Relaxed structures from a DFT study of the fcc Cu(111) / CsCl-type RuSi(110) junction

They can include metastable forms and reference structures, such as a clean host or a free molecule. Learned potentials proposed many of the starting structures, and made any amorphous part.

The stack (98 Cu, 45 Ru and 45 Si atoms), relaxed in r2SCAN under constraints:
188
Lattice="8.7498 0 0 0 12.5018 0 0 0 32" pbc="T T F"
Cu 1.517 0 6.5
Cu 5.892 0 6.5
Cu 3.705 1.25 6.5
Cu 8.08 1.25 6.5
Cu 1.517 2.5 6.5
Cu 5.892 2.5 6.5
Cu 3.705 3.751 6.5
Cu 8.08 3.751 6.5
Cu 1.517 5.001 6.5
Cu 5.892 5.001 6.5
Cu 3.705 6.251 6.5
Cu 8.08 6.251 6.5
Cu 1.517 7.501 6.5
Cu 5.892 7.501 6.5
Cu 3.705 8.751 6.5
Cu 8.08 8.751 6.5
Cu 1.517 10.001 6.5
Cu 5.892 10.001 6.5
Cu 3.705 11.252 6.5
Cu 8.08 11.252 6.5
Cu 2.964 0 8.573
Cu 7.339 0 8.573
Cu 0.776 1.25 8.573
Cu 5.151 1.25 8.573
Cu 2.964 2.5 8.573
Cu 7.339 2.5 8.573
Cu 0.776 3.751 8.573
Cu 5.151 3.751 8.573
Cu 2.964 5.001 8.573
Cu 7.339 5.001 8.573
Cu 0.776 6.251 8.573
Cu 5.151 6.251 8.573
Cu 2.964 7.501 8.573
Cu 7.339 7.501 8.573
Cu 0.776 8.751 8.573
Cu 5.151 8.751 8.573
Cu 2.964 10.001 8.573
Cu 7.339 10.001 8.573
Cu 0.776 11.252 8.573
Cu 5.151 11.252 8.573
Cu 6.607 1.251 10.627
Cu 0.03 2.528 10.649
Cu 4.425 2.477 10.61
Cu 2.214 3.77 10.65
Cu 6.611 3.751 10.643
Cu 4.403 4.987 10.632
Cu 6.588 6.254 10.61
Cu 0.054 7.544 10.618
Cu 6.602 8.741 10.61
Cu 4.41 9.992 10.64
Cu 6.628 11.26 10.597
Cu 4.393 12.477 10.607
Cu 0.053 0.034 10.655
Cu 2.229 1.275 10.658
Cu 0.049 5.032 10.651
Cu 2.223 6.252 10.657
Cu 4.401 7.485 10.656
Cu 2.232 8.764 10.652
Cu 0.046 10.029 10.653
Cu 2.212 11.265 10.679
Cu 3.693 3.617 12.645
Cu 8.012 6.386 12.617
Cu 5.934 10.031 12.607
Cu 5.802 12.447 12.604
Cu 3.736 1.173 12.709
Cu 8.004 1.32 12.741
Cu 1.446 2.535 12.719
Cu 5.881 2.488 12.71
Cu 8.079 3.881 12.739
Cu 5.854 4.993 12.678
Cu 1.501 7.501 12.717
Cu 5.84 7.503 12.713
Cu 7.999 8.826 12.707
Cu 8.096 11.361 12.748
Cu 1.513 0.08 12.774
Cu 3.648 6.149 12.753
Cu 3.711 8.7 12.751
Cu 1.475 9.963 12.759
Cu 3.644 11.152 12.767
Cu 1.487 5.021 12.853
Cu 6.599 0.288 14.747
Cu 2.507 1.611 14.723
Cu 7.269 2.923 14.748
Cu 0.479 8.529 14.733
Cu 3.39 4.508 14.766
Cu 8.358 5.616 14.767
Cu 4.418 7.216 14.755
Cu 5.099 9.85 14.758
Cu 1.32 11.279 14.772
Cu 4.846 2.315 14.935
Cu 6.874 7.792 14.937
Cu 2.778 9.217 14.946
Cu 7.574 10.413 14.903
Cu 4.064 12.167 14.928
Cu 0.188 0.984 14.959
Cu 0.985 3.593 14.95
Cu 1.992 6.517 14.95
Cu 5.876 5.093 15.055
Si 3.473 10.618 16.83
Si 8.323 11.968 16.79
Si 4.448 0.902 16.924
Si 0.555 2.279 16.945
Si 5.412 3.643 16.908
Si 1.526 5.048 16.868
Si 6.394 6.458 16.931
Si 2.504 7.827 16.925
Si 7.36 9.192 16.929
Ru 5.9 11.301 16.942
Ru 2.02 0.18 16.961
Ru 6.875 1.579 16.996
Ru 2.983 2.976 16.972
Ru 7.839 4.343 16.996
Ru 3.959 5.757 16.998
Ru 0.071 7.122 16.975
Ru 4.935 8.515 17
Ru 1.039 9.903 16.987
Si 6.388 0.172 18.923
Si 2.495 1.573 18.924
Si 3.468 4.356 18.937
Si 8.331 5.741 18.938
Si 0.554 8.516 18.939
Si 5.412 9.928 18.925
Si 1.524 11.304 18.925
Ru 0.073 0.875 18.997
Ru 4.925 2.274 19.002
Si 7.359 2.963 18.953
Ru 1.044 3.662 19.004
Ru 5.899 5.049 19.012
Ru 2.006 6.437 19.006
Si 4.437 7.136 18.955
Ru 6.877 7.824 19.007
Ru 2.984 9.222 19.003
Ru 7.838 10.607 18.991
Ru 3.959 11.995 18.989
Ru 2.015 0.185 21.026
Si 4.44 0.878 21.018
Ru 6.872 1.575 21.026
Si 0.554 2.264 21.014
Ru 2.984 2.965 21.029
Si 5.412 3.661 21.027
Ru 7.847 4.353 21.031
Si 1.526 5.05 21.029
Ru 3.954 5.746 21.032
Si 6.388 6.436 21.028
Ru 0.066 7.134 21.031
Si 2.497 7.832 21.017
Ru 4.931 8.523 21.029
Si 7.36 9.224 21.019
Ru 1.036 9.914 21.026
Si 3.47 10.607 21.02
Ru 5.899 11.302 21.026
Si 8.331 11.993 21.02
Si 6.386 0.188 23.06
Ru 0.067 0.882 23.06
Si 2.498 1.577 23.06
Ru 4.928 2.271 23.06
Si 7.359 2.966 23.06
Ru 1.039 3.66 23.06
Si 3.47 4.355 23.06
Ru 5.9 5.049 23.06
Si 8.331 5.744 23.06
Ru 2.011 6.439 23.06
Si 4.442 7.133 23.06
Ru 6.872 7.828 23.06
Si 0.553 8.522 23.06
Ru 2.984 9.217 23.06
Si 5.414 9.911 23.06
Ru 7.845 10.606 23.06
Si 1.525 11.3 23.06
Ru 3.956 11.995 23.06
Ru 2.011 0.188 25.111
Si 4.442 0.882 25.111
Ru 6.872 1.577 25.111
Si 0.553 2.271 25.111
Ru 2.984 2.966 25.111
Si 5.414 3.66 25.111
Ru 7.845 4.355 25.111
Si 1.525 5.049 25.111
Ru 3.956 5.744 25.111
Si 6.386 6.439 25.111
Ru 0.067 7.133 25.111
Si 2.498 7.828 25.111
Ru 4.928 8.522 25.111
Si 7.359 9.217 25.111
Ru 1.039 9.911 25.111
Si 3.47 10.606 25.111
Ru 5.9 11.3 25.111
Si 8.331 11.995 25.111

The stack (98 Cu, 45 Ru and 45 Si atoms), relaxed in r2SCAN under constraints:
188
Lattice="8.7498 0 0 0 12.5018 0 0 0 32" pbc="T T F"
Cu 1.517 0 6.5
Cu 5.892 0 6.5
Cu 3.705 1.25 6.5
Cu 8.08 1.25 6.5
Cu 1.517 2.5 6.5
Cu 5.892 2.5 6.5
Cu 3.705 3.751 6.5
Cu 8.08 3.751 6.5
Cu 1.517 5.001 6.5
Cu 5.892 5.001 6.5
Cu 3.705 6.251 6.5
Cu 8.08 6.251 6.5
Cu 1.517 7.501 6.5
Cu 5.892 7.501 6.5
Cu 3.705 8.751 6.5
Cu 8.08 8.751 6.5
Cu 1.517 10.001 6.5
Cu 5.892 10.001 6.5
Cu 3.705 11.252 6.5
Cu 8.08 11.252 6.5
Cu 2.964 0 8.573
Cu 7.339 0 8.573
Cu 0.776 1.25 8.573
Cu 5.151 1.25 8.573
Cu 2.964 2.5 8.573
Cu 7.339 2.5 8.573
Cu 0.776 3.751 8.573
Cu 5.151 3.751 8.573
Cu 2.964 5.001 8.573
Cu 7.339 5.001 8.573
Cu 0.776 6.251 8.573
Cu 5.151 6.251 8.573
Cu 2.964 7.501 8.573
Cu 7.339 7.501 8.573
Cu 0.776 8.751 8.573
Cu 5.151 8.751 8.573
Cu 2.964 10.001 8.573
Cu 7.339 10.001 8.573
Cu 0.776 11.252 8.573
Cu 5.151 11.252 8.573
Cu 0.032 0.017 10.636
Cu 2.225 1.247 10.617
Cu 6.598 1.262 10.626
Cu 0.042 2.519 10.637
Cu 2.23 3.754 10.635
Cu 6.598 3.759 10.641
Cu 0.038 5.009 10.64
Cu 4.414 4.998 10.645
Cu 2.214 6.254 10.633
Cu 6.595 6.26 10.641
Cu 0.032 7.507 10.637
Cu 4.41 7.501 10.621
Cu 6.606 8.755 10.649
Cu 4.419 9.999 10.624
Cu 2.223 11.241 10.636
Cu 6.612 11.257 10.637
Cu 4.412 12.499 10.621
Cu 4.414 2.501 10.654
Cu 2.225 8.757 10.657
Cu 0.041 10.009 10.657
Cu 5.855 0.014 12.681
Cu 3.674 1.229 12.693
Cu 8.036 1.301 12.699
Cu 1.504 2.48 12.686
Cu 5.867 2.526 12.73
Cu 3.689 3.742 12.746
Cu 8.025 3.775 12.724
Cu 1.482 4.983 12.715
Cu 5.852 4.994 12.727
Cu 3.65 6.236 12.682
Cu 8.036 6.263 12.717
Cu 1.477 7.502 12.709
Cu 5.839 7.508 12.72
Cu 3.69 8.76 12.699
Cu 8.056 8.765 12.738
Cu 5.862 10.02 12.703
Cu 3.671 11.222 12.685
Cu 8.077 11.285 12.728
Cu 1.488 12.47 12.678
Cu 1.505 9.993 12.786
Cu 7.265 0.107 14.715
Cu 0.759 1.16 14.704
Cu 5.114 1.347 14.729
Cu 0.707 3.652 14.734
Cu 5.014 6.202 14.707
Cu 2.991 7.556 14.698
Cu 7.316 10.107 14.744
Cu 2.9 12.405 14.716
Cu 2.974 2.437 14.765
Cu 2.883 4.895 14.809
Cu 7.273 5.075 14.812
Cu 0.775 6.237 14.776
Cu 7.241 7.526 14.786
Cu 0.736 8.685 14.825
Cu 5.125 8.863 14.798
Cu 5.049 11.323 14.755
Cu 7.217 2.606 14.883
Cu 0.789 11.162 14.894
Si 6.42 1.29 16.834
Si 1.585 12.468 16.833
Ru 4.948 3.401 16.885
Si 7.427 4.075 16.936
Si 3.582 5.562 16.917
Si 8.381 6.879 16.862
Si 4.422 8.195 16.911
Si 0.579 9.686 16.941
Ru 3.057 10.358 16.886
Ru 4.001 0.623 16.974
Ru 0.091 2.03 17.022
Si 2.503 2.729 16.992
Ru 1.129 4.809 17.021
Ru 6.006 6.179 17.028
Ru 2.003 7.577 17.029
Ru 6.872 8.952 17.018
Si 5.501 11.031 16.991
Ru 7.915 11.729 17.031
Si 8.378 0.629 18.947
Si 4.493 2.04 18.892
Si 5.463 4.765 18.907
Si 2.544 8.992 18.906
Si 3.512 11.715 18.895
Ru 2.067 1.317 19.005
Ru 6.887 2.716 18.987
Si 0.603 3.41 18.956
Ru 3.056 4.102 19.004
Ru 7.917 5.479 19.027
Si 1.567 6.188 18.973
Ru 4.004 6.878 19.001
Si 6.439 7.569 18.972
Ru 0.088 8.278 19.025
Ru 4.95 9.654 19.004
Si 7.402 10.346 18.959
Ru 1.12 11.041 18.99
Ru 5.938 12.442 19.006
Ru 4.002 0.627 21.037
Si 6.425 1.326 21.03
Ru 0.105 2.017 21.022
Si 2.554 2.704 21.021
Ru 4.979 3.409 21.035
Si 7.401 4.099 21.019
Ru 1.101 4.782 21.041
Si 3.523 5.489 21.037
Ru 5.948 6.189 21.033
Si 8.378 6.878 21.033
Ru 2.059 7.567 21.032
Si 4.484 8.268 21.038
Ru 6.906 8.974 21.041
Si 0.605 9.658 21.019
Ru 3.028 10.346 21.036
Si 5.452 11.052 21.021
Ru 7.901 11.74 21.023
Si 1.581 12.431 21.031
Si 8.378 0.627 23.066
Ru 2.059 1.321 23.066
Si 4.49 2.016 23.066
Ru 6.92 2.71 23.066
Si 0.601 3.405 23.066
Ru 3.031 4.099 23.066
Si 5.462 4.794 23.066
Ru 7.892 5.489 23.066
Si 1.573 6.183 23.066
Ru 4.004 6.878 23.066
Si 6.434 7.572 23.066
Ru 0.115 8.267 23.066
Si 2.545 8.961 23.066
Ru 4.976 9.656 23.066
Si 7.406 10.35 23.066
Ru 1.087 11.045 23.066
Si 3.517 11.739 23.066
Ru 5.948 12.434 23.066
Ru 4.004 0.627 25.117
Si 6.434 1.321 25.117
Ru 0.115 2.016 25.117
Si 2.545 2.71 25.117
Ru 4.976 3.405 25.117
Si 7.406 4.099 25.117
Ru 1.087 4.794 25.117
Si 3.517 5.489 25.117
Ru 5.948 6.183 25.117
Si 8.378 6.878 25.117
Ru 2.059 7.572 25.117
Si 4.49 8.267 25.117
Ru 6.92 8.961 25.117
Si 0.601 9.656 25.117
Ru 3.031 10.35 25.117
Si 5.462 11.045 25.117
Ru 7.892 11.739 25.117
Si 1.573 12.434 25.117

The stack (97 Cu, 45 Ru and 45 Si atoms), relaxed in r2SCAN under constraints:
187
Lattice="8.7498 0 0 0 12.5018 0 0 0 32" pbc="T T F"
Cu 1.517 0 6.5
Cu 5.892 0 6.5
Cu 3.705 1.25 6.5
Cu 8.08 1.25 6.5
Cu 1.517 2.5 6.5
Cu 5.892 2.5 6.5
Cu 3.705 3.751 6.5
Cu 8.08 3.751 6.5
Cu 1.517 5.001 6.5
Cu 5.892 5.001 6.5
Cu 3.705 6.251 6.5
Cu 8.08 6.251 6.5
Cu 1.517 7.501 6.5
Cu 5.892 7.501 6.5
Cu 3.705 8.751 6.5
Cu 8.08 8.751 6.5
Cu 1.517 10.001 6.5
Cu 5.892 10.001 6.5
Cu 3.705 11.252 6.5
Cu 8.08 11.252 6.5
Cu 2.964 0 8.573
Cu 7.339 0 8.573
Cu 0.776 1.25 8.573
Cu 5.151 1.25 8.573
Cu 2.964 2.5 8.573
Cu 7.339 2.5 8.573
Cu 0.776 3.751 8.573
Cu 5.151 3.751 8.573
Cu 2.964 5.001 8.573
Cu 7.339 5.001 8.573
Cu 0.776 6.251 8.573
Cu 5.151 6.251 8.573
Cu 2.964 7.501 8.573
Cu 7.339 7.501 8.573
Cu 0.776 8.751 8.573
Cu 5.151 8.751 8.573
Cu 2.964 10.001 8.573
Cu 7.339 10.001 8.573
Cu 0.776 11.252 8.573
Cu 5.151 11.252 8.573
Cu 6.612 1.233 10.634
Cu 2.239 1.273 10.638
Cu 0.034 2.523 10.648
Cu 4.432 2.482 10.611
Cu 2.214 3.756 10.643
Cu 6.611 3.757 10.623
Cu 0.053 5.042 10.624
Cu 4.392 4.98 10.639
Cu 6.582 6.247 10.602
Cu 2.219 6.264 10.65
Cu 0.034 7.537 10.635
Cu 4.405 7.481 10.624
Cu 2.213 8.754 10.645
Cu 6.597 8.764 10.634
Cu 4.422 12.463 10.61
Cu 0.047 0.02 10.654
Cu 0.05 10.025 10.651
Cu 4.412 9.986 10.663
Cu 6.617 11.234 10.657
Cu 2.227 11.265 10.655
Cu 3.788 1.146 12.64
Cu 7.955 6.339 12.641
Cu 5.872 7.519 12.646
Cu 1.518 0.073 12.709
Cu 8.058 1.312 12.736
Cu 5.942 2.505 12.675
Cu 3.653 3.583 12.684
Cu 8.083 3.909 12.672
Cu 5.79 4.978 12.693
Cu 3.662 6.188 12.731
Cu 3.659 8.645 12.692
Cu 8.023 8.841 12.726
Cu 1.504 10.002 12.732
Cu 5.85 12.431 12.688
Cu 1.454 2.506 12.754
Cu 1.532 5.012 12.755
Cu 1.426 7.483 12.756
Cu 5.8 9.977 12.801
Cu 3.637 11.169 12.781
Cu 8.095 11.328 12.775
Cu 6.985 0.3 14.732
Cu 2.883 1.71 14.709
Cu 7.664 2.938 14.729
Cu 3.99 4.635 14.73
Cu 0.149 5.778 14.706
Cu 4.77 7.232 14.715
Cu 1.879 11.387 14.747
Cu 7.246 7.729 14.834
Cu 0.777 8.843 14.753
Cu 7.223 10.25 14.764
Cu 0.57 1.048 14.905
Cu 5.248 2.319 14.943
Cu 1.498 3.734 14.932
Cu 2.413 6.658 14.888
Cu 3.382 9.417 14.928
Cu 4.504 12.137 14.89
Cu 6.488 5.215 14.966
Si 0.099 12.009 16.742
Si 5.969 3.727 16.823
Si 2.087 5.15 16.828
Si 3.078 7.923 16.847
Si 7.946 9.303 16.809
Ru 2.55 0.271 16.927
Si 4.976 0.955 16.892
Si 1.1 2.356 16.89
Ru 3.531 3.069 16.931
Ru 8.394 4.432 16.931
Si 6.958 6.542 16.904
Ru 0.645 7.219 16.924
Ru 5.486 8.616 16.892
Si 4.032 10.708 16.855
Ru 6.42 11.42 16.947
Ru 7.425 1.652 16.96
Ru 4.528 5.832 16.956
Ru 1.622 9.997 16.975
Si 6.939 0.271 18.905
Si 3.042 1.672 18.883
Si 7.906 3.063 18.897
Si 4.022 4.446 18.897
Si 0.138 5.833 18.879
Si 5.002 7.255 18.875
Ru 7.432 7.931 18.934
Si 1.111 8.606 18.897
Si 5.964 10.001 18.871
Ru 8.389 10.697 18.947
Si 2.067 11.407 18.901
Ru 0.619 0.972 18.962
Ru 5.475 2.371 18.957
Ru 1.59 3.758 18.954
Ru 6.46 5.146 18.962
Ru 2.57 6.534 18.955
Ru 3.558 9.31 18.964
Ru 4.489 12.097 18.967
Ru 2.56 0.28 20.992
Si 4.991 0.98 20.977
Ru 7.421 1.672 20.984
Si 1.103 2.36 20.967
Ru 3.533 3.061 20.983
Si 5.967 3.756 20.979
Ru 8.4 4.449 20.986
Si 2.08 5.146 20.976
Ru 4.51 5.839 20.984
Si 6.941 6.533 20.969
Ru 0.617 7.23 20.977
Si 3.056 7.919 20.973
Ru 5.493 8.614 20.981
Si 7.913 9.318 20.971
Ru 1.593 10.003 20.979
Si 4.023 10.698 20.98
Ru 6.449 11.398 20.981
Si 0.132 12.084 20.972
Si 6.939 0.282 23.014
Ru 0.62 0.977 23.014
Si 3.05 1.671 23.014
Ru 5.481 2.366 23.014
Si 7.911 3.06 23.014
Ru 1.592 3.755 23.014
Si 4.022 4.449 23.014
Ru 6.453 5.144 23.014
Si 0.133 5.838 23.014
Ru 2.564 6.533 23.014
Si 4.994 7.228 23.014
Ru 7.425 7.922 23.014
Si 1.106 8.617 23.014
Ru 3.536 9.311 23.014
Si 5.967 10.006 23.014
Ru 8.397 10.7 23.014
Si 2.078 11.395 23.014
Ru 4.508 12.089 23.014
Ru 2.564 0.282 25.064
Si 4.994 0.977 25.064
Ru 7.425 1.671 25.064
Si 1.106 2.366 25.064
Ru 3.536 3.06 25.064
Si 5.967 3.755 25.064
Ru 8.397 4.449 25.064
Si 2.078 5.144 25.064
Ru 4.508 5.838 25.064
Si 6.939 6.533 25.064
Ru 0.62 7.228 25.064
Si 3.05 7.922 25.064
Ru 5.481 8.617 25.064
Si 7.911 9.311 25.064
Ru 1.592 10.006 25.064
Si 4.022 10.7 25.064
Ru 6.453 11.395 25.064
Si 0.133 12.089 25.064

One of the parted halves (100 Cu atoms), relaxed in r2SCAN with the first 40 atoms held:
100
Lattice="8.7498 0 0 0 12.5018 0 0 0 32" pbc="T T F"
Cu 1.517 0 6.5
Cu 5.892 0 6.5
Cu 3.705 1.25 6.5
Cu 8.08 1.25 6.5
Cu 1.517 2.5 6.5
Cu 5.892 2.5 6.5
Cu 3.705 3.751 6.5
Cu 8.08 3.751 6.5
Cu 1.517 5.001 6.5
Cu 5.892 5.001 6.5
Cu 3.705 6.251 6.5
Cu 8.08 6.251 6.5
Cu 1.517 7.501 6.5
Cu 5.892 7.501 6.5
Cu 3.705 8.751 6.5
Cu 8.08 8.751 6.5
Cu 1.517 10.001 6.5
Cu 5.892 10.001 6.5
Cu 3.705 11.252 6.5
Cu 8.08 11.252 6.5
Cu 2.964 0 8.573
Cu 7.339 0 8.573
Cu 0.776 1.25 8.573
Cu 5.151 1.25 8.573
Cu 2.964 2.5 8.573
Cu 7.339 2.5 8.573
Cu 0.776 3.751 8.573
Cu 5.151 3.751 8.573
Cu 2.964 5.001 8.573
Cu 7.339 5.001 8.573
Cu 0.776 6.251 8.573
Cu 5.151 6.251 8.573
Cu 2.964 7.501 8.573
Cu 7.339 7.501 8.573
Cu 0.776 8.751 8.573
Cu 5.151 8.751 8.573
Cu 2.964 10.001 8.573
Cu 7.339 10.001 8.573
Cu 0.776 11.252 8.573
Cu 5.151 11.252 8.573
Cu 0.037 -0.001 10.637
Cu 4.412 -0.001 10.638
Cu 2.225 1.249 10.638
Cu 6.6 1.25 10.638
Cu 0.038 2.499 10.638
Cu 4.412 2.5 10.638
Cu 2.225 3.75 10.638
Cu 6.6 3.75 10.638
Cu 0.037 5 10.637
Cu 4.412 4.999 10.638
Cu 2.224 6.25 10.638
Cu 6.599 6.25 10.638
Cu 0.037 7.5 10.637
Cu 4.412 7.5 10.638
Cu 2.225 8.75 10.638
Cu 6.599 8.75 10.638
Cu 0.037 10 10.637
Cu 4.411 10 10.638
Cu 2.224 11.251 10.638
Cu 6.6 11.25 10.637
Cu 3.674 1.248 12.704
Cu 8.048 1.248 12.703
Cu 1.486 2.498 12.703
Cu 5.861 2.498 12.703
Cu 3.673 3.748 12.703
Cu 8.048 3.748 12.703
Cu 1.485 4.998 12.703
Cu 5.86 4.998 12.702
Cu 3.672 6.248 12.703
Cu 8.048 6.248 12.702
Cu 1.485 7.498 12.703
Cu 5.86 7.499 12.702
Cu 3.672 8.749 12.702
Cu 8.048 8.749 12.702
Cu 1.485 9.999 12.701
Cu 5.86 9.999 12.703
Cu 3.673 11.249 12.703
Cu 8.048 11.249 12.701
Cu 1.486 12.5 12.702
Cu 5.861 12.5 12.702
Cu 0.742 1.242 14.751
Cu 5.117 1.242 14.752
Cu 2.929 2.492 14.753
Cu 7.305 2.492 14.752
Cu 0.742 3.742 14.753
Cu 5.117 3.742 14.752
Cu 2.93 4.992 14.754
Cu 7.305 4.992 14.751
Cu 0.742 6.243 14.753
Cu 5.117 6.242 14.752
Cu 2.93 7.493 14.752
Cu 7.304 7.493 14.751
Cu 0.742 8.743 14.751
Cu 5.117 8.743 14.752
Cu 2.929 9.993 14.752
Cu 7.304 9.993 14.751
Cu 0.742 11.243 14.75
Cu 5.117 11.243 14.751
Cu 2.93 12.494 14.751
Cu 7.304 12.493 14.752

One of the parted halves (45 Ru and 45 Si atoms), relaxed in r2SCAN with the first 36 atoms held:
90
Lattice="8.7498 0 0 0 12.5018 0 0 0 32" pbc="T T F"
Si 7.787 0.388 23.16
Ru 1.467 1.082 23.16
Si 3.898 1.777 23.16
Ru 6.328 2.471 23.16
Si 0.009 3.166 23.16
Ru 2.439 3.86 23.16
Si 4.87 4.555 23.16
Ru 7.3 5.249 23.16
Si 0.981 5.944 23.16
Ru 3.412 6.638 23.16
Si 5.842 7.333 23.16
Ru 8.273 8.027 23.16
Si 1.953 8.722 23.16
Ru 4.384 9.417 23.16
Si 6.814 10.111 23.16
Ru 0.495 10.806 23.16
Si 2.926 11.5 23.16
Ru 5.356 12.195 23.16
Ru 3.412 0.388 25.211
Si 5.842 1.082 25.211
Ru 8.273 1.777 25.211
Si 1.953 2.471 25.211
Ru 4.384 3.166 25.211
Si 6.814 3.86 25.211
Ru 0.495 4.555 25.211
Si 2.926 5.249 25.211
Ru 5.356 5.944 25.211
Si 7.787 6.638 25.211
Ru 1.467 7.333 25.211
Si 3.898 8.027 25.211
Ru 6.328 8.722 25.211
Si 0.009 9.417 25.211
Ru 2.439 10.111 25.211
Si 4.87 10.806 25.211
Ru 7.3 11.5 25.211
Si 0.981 12.195 25.211
Si 5.844 1.083 16.98
Si 1.955 2.472 16.979
Si 6.815 3.86 16.978
Si 2.925 5.247 16.979
Si 7.787 6.638 16.98
Si 3.899 8.028 16.98
Si 0.01 9.417 16.979
Si 4.87 10.805 16.98
Si 0.982 12.194 16.98
Ru 3.412 0.388 17.099
Ru 8.276 1.777 17.098
Ru 4.386 3.165 17.098
Ru 0.494 4.555 17.098
Ru 5.355 5.944 17.098
Ru 1.469 7.333 17.098
Ru 6.331 8.722 17.098
Ru 2.44 10.111 17.099
Ru 7.299 11.501 17.099
Si 7.787 0.388 19.016
Si 3.899 1.777 19.016
Si 0.01 3.166 19.016
Si 4.87 4.555 19.016
Si 0.981 5.943 19.016
Si 5.843 7.332 19.016
Si 1.954 8.721 19.016
Si 6.815 10.111 19.016
Si 2.926 11.5 19.016
Ru 1.468 1.081 19.117
Ru 6.329 2.47 19.116
Ru 2.44 3.859 19.116
Ru 7.3 5.249 19.116
Ru 3.412 6.638 19.116
Ru 8.273 8.026 19.116
Ru 4.385 9.416 19.116
Ru 0.495 10.805 19.116
Ru 5.356 12.194 19.117
Ru 3.412 0.388 21.129
Si 5.843 1.082 21.116
Ru 8.273 1.776 21.129
Si 1.954 2.471 21.116
Ru 4.384 3.166 21.129
Si 6.814 3.86 21.116
Ru 0.495 4.555 21.129
Si 2.926 5.249 21.116
Ru 5.356 5.944 21.129
Si 7.786 6.638 21.115
Ru 1.467 7.333 21.129
Si 3.898 8.027 21.116
Ru 6.329 8.722 21.129
Si 0.009 9.416 21.116
Ru 2.44 10.111 21.129
Si 4.87 10.806 21.116
Ru 7.301 11.5 21.129
Si 0.981 12.195 21.115
